Relaxed structures from a DFT study of WF6 adsorbed on fluorinated α-Al2O3(0001), with 15.3 bridging F per nm²

They can include metastable forms and reference structures, such as a clean host or a free molecule. Learned potentials proposed many of the starting structures, and made any amorphous part.

A slab (Al42F48O42W), relaxed in r2SCAN+rVV10 with the first 28 atoms held:
133
Lattice="12.5758 0 0 -6.2879 10.891 0 0 0 27" pbc="T T F"
F 10.91 0.639 5
F 1.387 1.123 5.001
F 3.873 1.349 5.001
F 6.419 2.195 5.001
F 9.472 2.679 5
F -0.618 2.905 5
F 1.928 3.751 5
F 4.981 4.235 5
F 7.466 4.461 5
F -2.563 5.307 5
F 0.489 5.791 5
F 2.975 6.017 5
F 5.521 6.863 5
F -4.002 7.347 5
F -1.516 7.573 5
F 1.03 8.419 5.001
F 4.082 8.903 5
F 6.568 9.129 5
F -3.462 9.975 5
F -0.409 10.459 5
F 2.077 10.684 5
Al 5.391 1.038 5.824
Al 0.899 2.593 5.824
Al 8.984 4.149 5.824
Al 4.492 5.705 5.824
Al 0.001 7.261 5.824
Al -4.49 8.817 5.824
Al 3.594 10.373 5.824
Al 2.696 0.519 6.153
Al 10.78 2.075 6.152
Al 6.289 3.631 6.153
Al 1.797 5.186 6.152
Al -2.694 6.742 6.152
Al 5.391 8.298 6.152
Al 0.899 9.854 6.153
O 4.28 0.076 7.066
O 6.778 0.556 7.066
O 9.605 0.924 7.066
O -0.212 1.632 7.066
O 2.287 2.112 7.066
O 5.113 2.48 7.066
O 7.873 3.188 7.066
O 10.371 3.668 7.066
O 0.622 4.036 7.065
O 3.382 4.744 7.066
O 5.88 5.224 7.066
O 8.706 5.592 7.065
O -1.11 6.3 7.066
O 1.389 6.78 7.066
O 4.215 7.148 7.065
O 6.975 7.856 7.066
O -3.103 8.335 7.065
O -0.276 8.703 7.066
O 2.483 9.412 7.066
O 4.982 9.892 7.066
O -4.767 10.259 7.066
Al 0.001 0 7.881
Al 8.085 1.556 7.881
Al 3.594 3.112 7.881
Al -0.898 4.668 7.881
Al 7.187 6.224 7.881
Al 2.696 7.779 7.88
Al -1.796 9.335 7.881
Al 5.39 1.037 8.426
Al 0.899 2.593 8.425
Al 8.983 4.15 8.425
Al 4.493 5.705 8.425
Al 0.001 7.261 8.426
Al -4.491 8.816 8.425
Al 3.594 10.373 8.426
O 8.362 0.113 9.242
O 11.189 0.483 9.242
O 1.112 0.961 9.241
O 3.87 1.669 9.242
O 6.697 2.038 9.242
O 9.196 2.516 9.24
O -0.621 3.224 9.241
O 2.206 3.594 9.241
O 4.706 4.072 9.241
O 7.463 4.78 9.242
O -2.285 5.151 9.241
O 0.214 5.629 9.242
O 2.972 6.337 9.24
O 5.799 6.706 9.242
O 8.299 7.185 9.242
O -1.519 7.892 9.242
O 1.307 8.262 9.242
O 3.808 8.741 9.242
O 6.564 9.448 9.241
O -3.183 9.817 9.24
O -0.684 10.296 9.242
Al 2.696 0.517 10.16
Al 10.779 2.075 10.16
Al 6.288 3.63 10.163
Al 1.798 5.187 10.16
Al -2.694 6.742 10.163
Al 5.391 8.299 10.163
Al 0.899 9.854 10.163
Al 0.002 0 10.477
Al 8.085 1.556 10.476
Al 3.593 3.113 10.477
Al -0.898 4.667 10.477
Al 7.187 6.224 10.476
Al 2.696 7.78 10.476
Al -1.795 9.335 10.476
F 7.057 0.401 11.311
F 9.6 1.242 11.31
F -0.484 1.472 11.309
F 2.562 1.956 11.309
F 5.107 2.799 11.312
F 7.599 3.024 11.311
F -1.934 3.513 11.303
F 0.62 4.352 11.309
F 3.112 4.587 11.303
F 6.158 5.069 11.31
F 8.702 5.91 11.31
F -1.383 6.135 11.312
F 1.666 6.624 11.31
F 4.21 7.466 11.311
F 6.701 7.692 11.31
F -2.824 8.18 11.311
F -0.281 9.022 11.311
F 2.21 9.248 11.311
F 5.261 9.737 11.312
F -4.769 10.571 11.303
F -2.281 10.804 11.31
F 0.973 1.091 13.755
F -0.444 3.279 13.753
F 2.16 3.412 13.757
W 0.894 2.594 14.811
F -0.365 1.777 15.871
F 2.228 1.913 15.877
F 0.814 4.093 15.872

A slab (Al42F48O42W), relaxed in r2SCAN+rVV10 with the first 28 atoms held:
133
Lattice="12.5758 0 0 -6.2879 10.891 0 0 0 27" pbc="T T F"
F 10.91 0.639 5
F 1.387 1.123 5.001
F 3.873 1.349 5.001
F 6.419 2.195 5.001
F 9.472 2.679 5
F -0.618 2.905 5
F 1.928 3.751 5
F 4.981 4.235 5
F 7.466 4.461 5
F -2.563 5.307 5
F 0.489 5.791 5
F 2.975 6.017 5
F 5.521 6.863 5
F -4.002 7.347 5
F -1.516 7.573 5
F 1.03 8.419 5.001
F 4.082 8.903 5
F 6.568 9.129 5
F -3.462 9.975 5
F -0.409 10.459 5
F 2.077 10.684 5
Al 5.391 1.038 5.824
Al 0.899 2.593 5.824
Al 8.984 4.149 5.824
Al 4.492 5.705 5.824
Al 0.001 7.261 5.824
Al -4.49 8.817 5.824
Al 3.594 10.373 5.824
Al 2.696 0.519 6.153
Al 10.78 2.075 6.152
Al 6.289 3.631 6.152
Al 1.797 5.186 6.152
Al -2.694 6.742 6.152
Al 5.39 8.298 6.152
Al 0.899 9.854 6.152
O 4.28 0.076 7.065
O 6.778 0.556 7.065
O 9.605 0.924 7.065
O -0.211 1.632 7.065
O 2.287 2.112 7.065
O 5.114 2.48 7.065
O 7.873 3.188 7.065
O 10.371 3.668 7.065
O 0.622 4.035 7.065
O 3.382 4.744 7.065
O 5.88 5.224 7.065
O 8.706 5.591 7.065
O -1.11 6.3 7.065
O 1.388 6.779 7.065
O 4.215 7.147 7.065
O 6.975 7.856 7.065
O -3.103 8.335 7.065
O -0.276 8.703 7.065
O 2.483 9.412 7.065
O 4.982 9.891 7.065
O -4.767 10.259 7.065
Al 0.001 0 7.88
Al 8.085 1.556 7.88
Al 3.594 3.112 7.88
Al -0.897 4.668 7.88
Al 7.187 6.224 7.88
Al 2.695 7.78 7.88
Al -1.795 9.335 7.88
Al 5.391 1.037 8.425
Al 0.9 2.593 8.425
Al 8.983 4.149 8.425
Al 4.492 5.705 8.425
Al 0.001 7.26 8.425
Al -4.49 8.817 8.425
Al 3.594 10.372 8.425
O 8.361 0.113 9.24
O 11.189 0.483 9.24
O 1.113 0.961 9.24
O 3.87 1.669 9.24
O 6.697 2.039 9.24
O 9.197 2.517 9.239
O -0.621 3.225 9.239
O 2.206 3.594 9.24
O 4.706 4.073 9.24
O 7.463 4.78 9.24
O -2.285 5.15 9.24
O 0.214 5.628 9.24
O 2.972 6.336 9.241
O 5.799 6.705 9.24
O 8.299 7.184 9.24
O -1.519 7.892 9.24
O 1.308 8.261 9.239
O 3.807 8.739 9.239
O 6.565 9.447 9.239
O -3.183 9.818 9.239
O -0.683 10.296 9.24
Al 2.697 0.518 10.161
Al 10.78 2.076 10.158
Al 6.289 3.631 10.161
Al 1.797 5.186 10.161
Al -2.694 6.742 10.161
Al 5.39 8.297 10.158
Al 0.9 9.853 10.161
Al 0.004 -0.001 10.476
Al 8.085 1.556 10.474
Al 3.594 3.111 10.475
Al -0.898 4.667 10.475
Al 7.187 6.224 10.475
Al 2.695 7.779 10.475
Al -1.795 9.335 10.475
F 7.058 0.401 11.31
F 9.601 1.241 11.306
F -0.485 1.469 11.308
F 2.565 1.956 11.309
F 5.109 2.798 11.309
F 7.601 3.024 11.309
F -1.928 3.512 11.306
F 0.617 4.353 11.309
F 3.108 4.58 11.309
F 6.158 5.069 11.309
F 8.702 5.91 11.309
F -1.383 6.136 11.309
F 1.666 6.624 11.309
F 4.21 7.466 11.309
F 6.7 7.693 11.308
F -2.825 8.181 11.308
F -0.281 9.021 11.309
F 2.209 9.248 11.306
F 5.255 9.736 11.303
F -4.769 10.574 11.305
F -2.279 10.804 11.308
F 3.589 10.404 13.625
F 6.153 10.87 13.746
F 10.751 1.95 13.924
W 10.99 0.36 14.815
F 4.948 9.662 15.705
F 9.548 0.745 15.887
F -0.474 1.197 16.016

A slab (Al42F48O42W), relaxed in r2SCAN+rVV10 with the first 28 atoms held:
133
Lattice="12.5758 0 0 -6.2879 10.891 0 0 0 27" pbc="T T F"
F 10.91 0.639 5
F 1.387 1.123 5.001
F 3.873 1.349 5.001
F 6.419 2.195 5.001
F 9.472 2.679 5
F -0.618 2.905 5
F 1.928 3.751 5
F 4.981 4.235 5
F 7.466 4.461 5
F -2.563 5.307 5
F 0.489 5.791 5
F 2.975 6.017 5
F 5.521 6.863 5
F -4.002 7.347 5
F -1.516 7.573 5
F 1.03 8.419 5.001
F 4.082 8.903 5
F 6.568 9.129 5
F -3.462 9.975 5
F -0.409 10.459 5
F 2.077 10.684 5
Al 5.391 1.038 5.824
Al 0.899 2.593 5.824
Al 8.984 4.149 5.824
Al 4.492 5.705 5.824
Al 0.001 7.261 5.824
Al -4.49 8.817 5.824
Al 3.594 10.373 5.824
Al 2.696 0.519 6.153
Al 10.78 2.075 6.152
Al 6.289 3.631 6.153
Al 1.797 5.186 6.152
Al -2.694 6.742 6.152
Al 5.391 8.298 6.152
Al 0.899 9.854 6.153
O 4.28 0.076 7.066
O 6.778 0.556 7.066
O 9.605 0.924 7.066
O -0.212 1.632 7.066
O 2.287 2.112 7.066
O 5.113 2.48 7.066
O 7.873 3.188 7.066
O 10.371 3.668 7.066
O 0.622 4.036 7.066
O 3.381 4.744 7.066
O 5.88 5.224 7.066
O 8.707 5.591 7.066
O -1.11 6.3 7.066
O 1.388 6.78 7.066
O 4.215 7.147 7.066
O 6.975 7.855 7.066
O -3.103 8.335 7.066
O -0.276 8.703 7.066
O 2.483 9.412 7.066
O 4.982 9.891 7.066
O -4.768 10.259 7.066
Al 0.001 0 7.881
Al 8.085 1.556 7.881
Al 3.594 3.112 7.881
Al -0.898 4.668 7.881
Al 7.187 6.223 7.881
Al 2.696 7.779 7.88
Al -1.796 9.335 7.881
Al 5.39 1.037 8.426
Al 0.899 2.593 8.426
Al 8.984 4.149 8.426
Al 4.492 5.705 8.425
Al 0 7.261 8.425
Al -4.491 8.816 8.426
Al 3.594 10.372 8.426
O 8.362 0.112 9.242
O 11.188 0.482 9.242
O 1.112 0.96 9.241
O 3.87 1.668 9.242
O 6.698 2.038 9.241
O 9.197 2.517 9.242
O -0.621 3.224 9.242
O 2.206 3.594 9.241
O 4.705 4.072 9.241
O 7.463 4.78 9.241
O -2.286 5.15 9.242
O 0.214 5.629 9.241
O 2.972 6.336 9.24
O 5.799 6.705 9.242
O 8.299 7.184 9.242
O -1.52 7.892 9.242
O 1.307 8.262 9.242
O 3.807 8.74 9.241
O 6.564 9.447 9.242
O -3.184 9.817 9.242
O -0.684 10.296 9.242
Al 2.695 0.518 10.162
Al 10.78 2.075 10.163
Al 6.289 3.63 10.161
Al 1.796 5.187 10.159
Al -2.694 6.742 10.164
Al 5.39 8.298 10.164
Al 0.899 9.854 10.163
Al 0 -0.001 10.476
Al 8.085 1.556 10.476
Al 3.594 3.108 10.477
Al -0.897 4.667 10.477
Al 7.186 6.223 10.477
Al 2.695 7.78 10.475
Al -1.796 9.335 10.477
F 7.057 0.401 11.311
F 9.6 1.242 11.311
F -0.485 1.468 11.311
F 2.56 1.956 11.307
F 5.111 2.797 11.308
F 7.6 3.024 11.31
F -1.925 3.512 11.312
F 0.619 4.352 11.307
F 3.11 4.583 11.306
F 6.159 5.066 11.311
F 8.701 5.91 11.311
F -1.383 6.136 11.311
F 1.669 6.624 11.31
F 4.209 7.467 11.309
F 6.7 7.691 11.312
F -2.824 8.18 11.311
F -0.282 9.022 11.311
F 2.209 9.247 11.311
F 5.259 9.736 11.311
F -4.773 10.576 11.31
F -2.283 10.804 11.311
F 4.393 5.712 13.668
F 3.592 3.23 13.752
F 1.857 5.165 13.916
W 3.384 4.709 14.83
F 4.909 4.246 15.747
F 3.175 6.179 15.913
F 2.382 3.708 16.001

A slab (Al42F48O42W), relaxed in r2SCAN+rVV10 with the first 28 atoms held:
133
Lattice="12.5758 0 0 -6.2879 10.891 0 0 0 27" pbc="T T F"
F 10.91 0.639 5
F 1.387 1.123 5.001
F 3.873 1.349 5.001
F 6.419 2.195 5.001
F 9.472 2.679 5
F -0.618 2.905 5
F 1.928 3.751 5
F 4.981 4.235 5
F 7.466 4.461 5
F -2.563 5.307 5
F 0.489 5.791 5
F 2.975 6.017 5
F 5.521 6.863 5
F -4.002 7.347 5
F -1.516 7.573 5
F 1.03 8.419 5.001
F 4.082 8.903 5
F 6.568 9.129 5
F -3.462 9.975 5
F -0.409 10.459 5
F 2.077 10.684 5
Al 5.391 1.038 5.824
Al 0.899 2.593 5.824
Al 8.984 4.149 5.824
Al 4.492 5.705 5.824
Al 0.001 7.261 5.824
Al -4.49 8.817 5.824
Al 3.594 10.373 5.824
Al 2.696 0.519 6.153
Al 10.78 2.075 6.152
Al 6.289 3.631 6.153
Al 1.797 5.186 6.152
Al -2.694 6.742 6.152
Al 5.391 8.298 6.152
Al 0.899 9.854 6.153
O 4.28 0.076 7.066
O 6.778 0.556 7.066
O 9.605 0.924 7.066
O -0.212 1.632 7.066
O 2.287 2.112 7.066
O 5.113 2.48 7.066
O 7.873 3.188 7.066
O 10.371 3.668 7.066
O 0.622 4.036 7.066
O 3.382 4.744 7.065
O 5.88 5.224 7.066
O 8.707 5.592 7.066
O -1.11 6.3 7.066
O 1.388 6.78 7.065
O 4.215 7.147 7.065
O 6.975 7.855 7.066
O -3.103 8.335 7.066
O -0.276 8.703 7.066
O 2.483 9.412 7.066
O 4.982 9.892 7.066
O -4.768 10.259 7.066
Al 0.001 0 7.881
Al 8.085 1.556 7.881
Al 3.594 3.112 7.881
Al -0.897 4.668 7.881
Al 7.187 6.224 7.881
Al 2.696 7.78 7.88
Al -1.796 9.335 7.881
Al 5.391 1.037 8.426
Al 0.899 2.593 8.426
Al 8.984 4.149 8.426
Al 4.492 5.705 8.425
Al 0 7.262 8.425
Al -4.491 8.816 8.426
Al 3.594 10.373 8.425
O 8.362 0.113 9.242
O 11.188 0.482 9.242
O 1.112 0.96 9.241
O 3.87 1.668 9.242
O 6.698 2.038 9.241
O 9.197 2.517 9.242
O -0.621 3.224 9.242
O 2.206 3.594 9.241
O 4.706 4.072 9.241
O 7.464 4.78 9.241
O -2.285 5.15 9.242
O 0.214 5.629 9.241
O 2.972 6.337 9.24
O 5.799 6.705 9.242
O 8.299 7.184 9.242
O -1.52 7.892 9.242
O 1.307 8.262 9.241
O 3.807 8.741 9.241
O 6.565 9.447 9.242
O -3.184 9.817 9.242
O -0.684 10.296 9.242
Al 2.695 0.518 10.163
Al 10.78 2.075 10.163
Al 6.29 3.63 10.161
Al 1.796 5.187 10.159
Al -2.694 6.742 10.163
Al 5.39 8.298 10.163
Al 0.899 9.854 10.163
Al 0 0 10.476
Al 8.086 1.556 10.476
Al 3.595 3.109 10.477
Al -0.897 4.668 10.477
Al 7.186 6.223 10.477
Al 2.695 7.78 10.474
Al -1.796 9.335 10.477
F 7.057 0.401 11.311
F 9.6 1.242 11.311
F -0.484 1.468 11.311
F 2.56 1.957 11.307
F 5.112 2.797 11.308
F 7.601 3.024 11.31
F -1.925 3.512 11.311
F 0.62 4.353 11.308
F 3.111 4.584 11.306
F 6.159 5.066 11.31
F 8.701 5.91 11.311
F -1.383 6.136 11.311
F 1.668 6.625 11.309
F 4.209 7.467 11.309
F 6.7 7.691 11.312
F -2.824 8.18 11.311
F -0.281 9.022 11.311
F 2.209 9.248 11.311
F 5.259 9.736 11.311
F -4.773 10.576 11.31
F -2.282 10.804 11.311
F 4.431 5.713 13.654
F 3.589 3.246 13.755
F 1.886 5.21 13.913
W 3.408 4.734 14.825
F 4.928 4.253 15.741
F 3.226 6.213 15.899
F 2.394 3.755 16.004
